Relaxed point defects in ZnS (P42/mnm)

Each is one defect in a periodic cell, named by the atoms that it adds and removes. Nearby atoms may have rearranged, and its site needn't be the most stable one. Unless it was free, the lattice is the bulk crystal's, which may come from another functional.

P in place of one S atom (PS23Zn24, charge +1, atomic moments summing to 1.3 μB), relaxed in r2SCAN+rVV10:
48
Lattice="-6.5172 6.5172 -3.8279 6.5172 6.5172 -3.8279 0 -6.5172 -7.6558" pbc="T T T"
S 1.24 5.29 -13.404
Zn -1.113 5.385 -13.411
P -4.534 2.016 -11.485
S 2.013 2.03 -11.495
Zn 4.376 2.114 -11.468
Zn -2.065 2.152 -11.479
Zn 2.139 4.394 -11.495
S -1.998 4.49 -11.482
Zn -1.134 -1.153 -9.561
S 1.231 -1.229 -9.592
Zn 1.122 1.145 -9.587
S -1.257 1.214 -9.565
S 5.287 1.223 -9.559
S 1.238 5.286 -9.581
Zn 1.115 7.641 -9.559
S -1.247 7.721 -9.561
Zn -5.364 1.14 -9.534
Zn -1.115 5.369 -9.537
Zn 2.179 -2.059 -7.694
S 2.023 2.03 -7.682
Zn -4.377 4.403 -7.662
Zn 2.134 4.397 -7.669
Zn -2.134 8.638 -7.656
S 2.016 8.556 -7.656
S -2.019 -2.046 -7.649
S -4.501 2.045 -7.614
Zn -2.144 2.106 -7.632
Zn 4.39 2.118 -7.643
S -2.021 4.465 -7.649
S 4.498 4.473 -7.642
S 1.239 -1.256 -5.768
Zn 1.104 1.135 -5.793
S 1.231 5.303 -5.761
Zn 1.128 7.654 -5.754
Zn -1.133 -1.152 -5.729
S -1.243 1.203 -5.729
S -5.266 5.33 -5.749
Zn -1.126 5.366 -5.732
Zn 5.402 5.38 -5.734
S -1.26 7.732 -5.735
S 2.025 2.043 -3.902
Zn 2.138 4.409 -3.858
Zn -2.132 2.119 -3.814
Zn -4.386 4.394 -3.842
S -2.024 4.476 -3.825
S 4.501 4.48 -3.825
Zn 1.137 1.186 -1.989
S -1.231 1.225 -1.9

P in place of one S atom (PS23Zn24, charge +3), relaxed in r2SCAN+rVV10:
48
Lattice="-6.5172 6.5172 -3.8279 6.5172 6.5172 -3.8279 0 -6.5172 -7.6558" pbc="T T T"
Zn -1.005 5.564 -13.495
S 1.27 5.255 -13.442
Zn 4.227 2.239 -11.628
S -2.031 4.638 -11.568
S 1.927 1.995 -11.498
Zn -1.551 2.397 -11.537
Zn 2.017 4.341 -11.474
S 5.41 1.493 -9.756
S 1.114 -1.234 -9.613
Zn -1.247 -1.134 -9.647
Zn 1.059 1.117 -9.582
S -1.324 1.266 -9.608
S 1.118 5.161 -9.559
S -1.16 7.805 -9.593
Zn -1.197 5.46 -9.543
Zn 1.161 7.488 -9.417
Zn -4.649 0.893 -9.31
Zn 2.238 -1.672 -7.757
S -2.166 -1.941 -7.73
S 2.196 1.888 -7.727
Zn 4.569 2.264 -7.655
Zn 2.123 4.315 -7.705
S -2.099 4.535 -7.68
S 4.455 4.563 -7.703
Zn -1.957 8.752 -7.667
Zn -1.895 2.212 -7.587
Zn -4.407 4.113 -7.566
S 2.067 8.524 -7.619
S -4.198 1.818 -7.346
P 0.714 -4.165 -6.827
S 1.016 -2.236 -5.868
Zn -1.192 -1.148 -5.835
S 1.21 5.199 -5.782
S -5.342 5.257 -5.807
Zn -1.148 5.388 -5.763
Zn 5.316 5.382 -5.754
Zn 1.159 7.56 -5.78
S -1.221 7.755 -5.759
S -0.997 1.17 -5.733
Zn 1.187 1.715 -5.742
Zn -2.115 2.095 -3.894
Zn -4.385 4.353 -3.907
S -2.047 4.452 -3.902
S 2.176 2.086 -3.77
Zn 2.161 4.481 -3.826
S 4.494 4.578 -3.799
Zn 0.928 1.006 -2.281
S -1.307 1.214 -1.946

P in place of one S atom (PS23Zn24, atomic moments summing to 0.6 μB), relaxed in r2SCAN+rVV10:
48
Lattice="-6.5172 6.5172 -3.8279 6.5172 6.5172 -3.8279 0 -6.5172 -7.6558" pbc="T T T"
S 1.254 5.278 -13.406
Zn -1.091 5.409 -13.425
P -4.536 2.007 -11.505
S 2.011 2.027 -11.493
Zn 4.38 2.109 -11.479
Zn -2.114 2.239 -11.458
Zn 2.134 4.389 -11.492
S -1.939 4.568 -11.479
S 1.24 -1.232 -9.566
Zn -1.127 -1.146 -9.565
Zn -5.37 1.125 -9.578
Zn 1.122 1.136 -9.583
S -1.253 1.223 -9.579
S 5.281 1.238 -9.562
S 1.259 5.302 -9.576
Zn 1.127 7.661 -9.572
Zn -1.095 5.398 -9.524
S -1.237 7.75 -9.547
Zn 2.237 -2.123 -7.681
S -2.02 -2.048 -7.658
S 2.015 2.032 -7.672
Zn -4.39 4.382 -7.68
Zn 2.136 4.396 -7.668
S 4.497 4.469 -7.653
S 2.013 8.557 -7.658
S -4.492 2.026 -7.643
Zn -2.136 2.108 -7.642
Zn 4.383 2.111 -7.642
S -2.022 4.473 -7.649
Zn -2.155 8.635 -7.639
S 1.252 -1.248 -5.782
Zn 1.118 1.127 -5.77
S -5.288 5.279 -5.769
S 1.228 5.3 -5.756
Zn 1.113 7.658 -5.755
Zn -1.116 -1.165 -5.74
S -1.243 1.197 -5.736
Zn -1.135 5.381 -5.734
Zn 5.387 5.367 -5.734
S -1.272 7.75 -5.706
S 2.004 2.034 -3.872
Zn -2.138 2.111 -3.822
Zn -4.383 4.401 -3.849
Zn 2.123 4.396 -3.843
S -2.017 4.472 -3.828
S 4.489 4.48 -3.819
Zn 1.114 1.137 -1.939
S -1.263 1.204 -1.917

P in place of one S atom (PS23Zn24, charge +2, atomic moments summing to 0.6 μB), loosely relaxed in r2SCAN+rVV10:
48
Lattice="-6.5172 6.5172 -3.8279 6.5172 6.5172 -3.8279 0 -6.5172 -7.6558" pbc="T T T"
Zn -0.994 5.339 -13.519
S 1.326 5.285 -13.49
S -1.9 4.516 -11.55
S 1.95 2.094 -11.471
Zn 2.131 4.428 -11.528
Zn 4.298 2.07 -11.428
Zn -2.199 2.208 -11.403
P -4.777 2.434 -11.07
S 1.224 -1.065 -9.749
Zn -1.149 -1.176 -9.636
Zn 0.977 1.286 -9.591
S 1.267 5.265 -9.575
S -1.368 1.183 -9.545
S 5.265 1.171 -9.538
Zn -1.077 5.316 -9.521
S -1.3 7.657 -9.488
Zn 1.056 7.601 -9.403
Zn -5.373 1.026 -9.333
Zn 2.469 -1.411 -7.967
S -2.034 -2.094 -7.744
S -2.002 4.366 -7.67
Zn 2.249 4.415 -7.697
S 4.617 4.407 -7.661
Zn -2.16 1.997 -7.56
S 2.025 1.993 -7.642
Zn 4.433 2.066 -7.598
Zn -4.347 4.268 -7.624
Zn -2.154 8.633 -7.598
S 1.972 8.622 -7.594
S -4.502 1.95 -7.445
S 1.277 -2.224 -6.185
S -5.146 5.549 -5.858
Zn -1.164 -1.309 -5.831
Zn -1.12 5.352 -5.781
S 1.251 5.358 -5.849
Zn 5.56 5.369 -5.78
S -1.191 1.036 -5.677
Zn 0.954 1.728 -5.687
Zn 1.029 7.718 -5.71
S -1.378 7.714 -5.648
Zn -4.328 4.459 -3.994
Zn 2.247 4.57 -3.951
S -1.965 4.386 -3.892
S 4.583 4.46 -3.907
Zn -2.193 2.043 -3.788
S 1.986 2.199 -3.754
S -1.305 1.19 -1.856
Zn 0.969 1.573 -1.795

P in place of one S atom (PS47Zn48, charge -1), relaxed in r2SCAN+rVV10:
96
Lattice="-13.0345 0 0 0 -13.0345 0 -6.5172 -6.5172 11.4837" pbc="T T T"
Zn -8.762 -10.977 0.007
Zn -2.098 -10.933 0.004
S -2 -8.565 0.005
Zn -8.653 -4.394 0.011
Zn -2.128 -4.406 0.011
S -8.554 -2.026 0.011
S -2.026 -2.047 0.004
Zn -11.914 -11.879 1.88
Zn -5.377 -11.881 1.908
S -7.712 -11.794 1.923
S -1.274 -11.839 1.944
Zn -14.115 -7.672 1.917
S -11.774 -7.702 1.91
Zn -7.647 -7.669 1.885
S -5.271 -7.729 1.902
Zn -11.894 -5.369 1.912
Zn -5.392 -5.372 1.904
S -7.749 -5.293 1.919
S -1.232 -5.299 1.923
S -11.824 -1.245 1.93
S -5.281 -1.217 1.907
Zn -7.659 -1.102 1.922
Zn -1.133 -1.148 1.925
Zn -10.913 -15.151 3.825
S -15.062 -15.082 3.843
S -8.545 -15.072 3.83
Zn -4.386 -15.147 3.818
S -11.021 -11.003 3.845
S -4.498 -10.985 3.834
Zn -15.175 -10.929 3.845
Zn -8.665 -10.928 3.817
S -15.049 -8.563 3.826
Zn -10.907 -8.649 3.804
S -8.538 -8.559 3.817
Zn -4.378 -8.625 3.812
S -11.003 -4.476 3.833
S -4.495 -4.476 3.814
Zn -15.168 -4.408 3.838
Zn -8.644 -4.402 3.835
S -11.801 -14.25 5.745
S -5.282 -14.252 5.735
Zn -7.644 -14.184 5.75
Zn -11.9 -11.885 5.749
Zn -5.401 -11.889 5.736
S -7.761 -11.821 5.747
S -11.801 -7.736 5.731
Zn -7.65 -7.667 5.732
S -5.284 -7.733 5.724
Zn -11.913 -5.374 5.734
Zn -5.386 -5.368 5.732
S -14.273 -5.307 5.746
S -7.751 -5.303 5.744
Zn -14.165 -14.183 5.76
S -14.265 -11.818 5.759
Zn -14.164 -7.669 5.751
Zn -10.893 -15.143 7.649
S -4.49 -10.993 7.643
Zn -10.905 -8.626 7.645
S -8.545 -8.564 7.648
Zn -4.395 -8.634 7.643
S -11.01 -4.469 7.641
S -4.497 -4.484 7.632
Zn -4.399 -15.162 7.665
S -15.062 -15.076 7.669
S -8.53 -15.078 7.668
S -11.01 -10.989 7.666
Zn -15.165 -10.919 7.671
Zn -8.649 -10.924 7.667
S -15.063 -8.554 7.67
Zn -15.175 -4.411 7.675
Zn -8.652 -4.409 7.66
S -18.34 -7.766 9.542
Zn -18.416 -18.402 9.594
Zn -11.896 -18.398 9.564
S -7.782 -18.357 9.554
S -14.232 -18.311 9.572
S -18.294 -14.218 9.566
Zn -14.157 -14.186 9.595
S -11.784 -14.246 9.564
Zn -7.6 -14.188 9.58
Zn -18.411 -11.885 9.566
Zn -11.908 -11.888 9.571
S -14.265 -11.811 9.58
S -7.749 -11.815 9.577
S -11.802 -7.734 9.562
Zn -7.651 -7.665 9.568
Zn -14.178 -7.62 9.586
P -17.559 -17.543 11.479
S -10.989 -17.506 11.478
Zn -17.466 -15.267 11.473
S -15.041 -15.068 11.48
Zn -10.884 -15.148 11.473
S -17.527 -10.977 11.482
S -11.008 -10.991 11.48
Zn -17.443 -8.604 11.477
Zn -10.899 -8.626 11.472
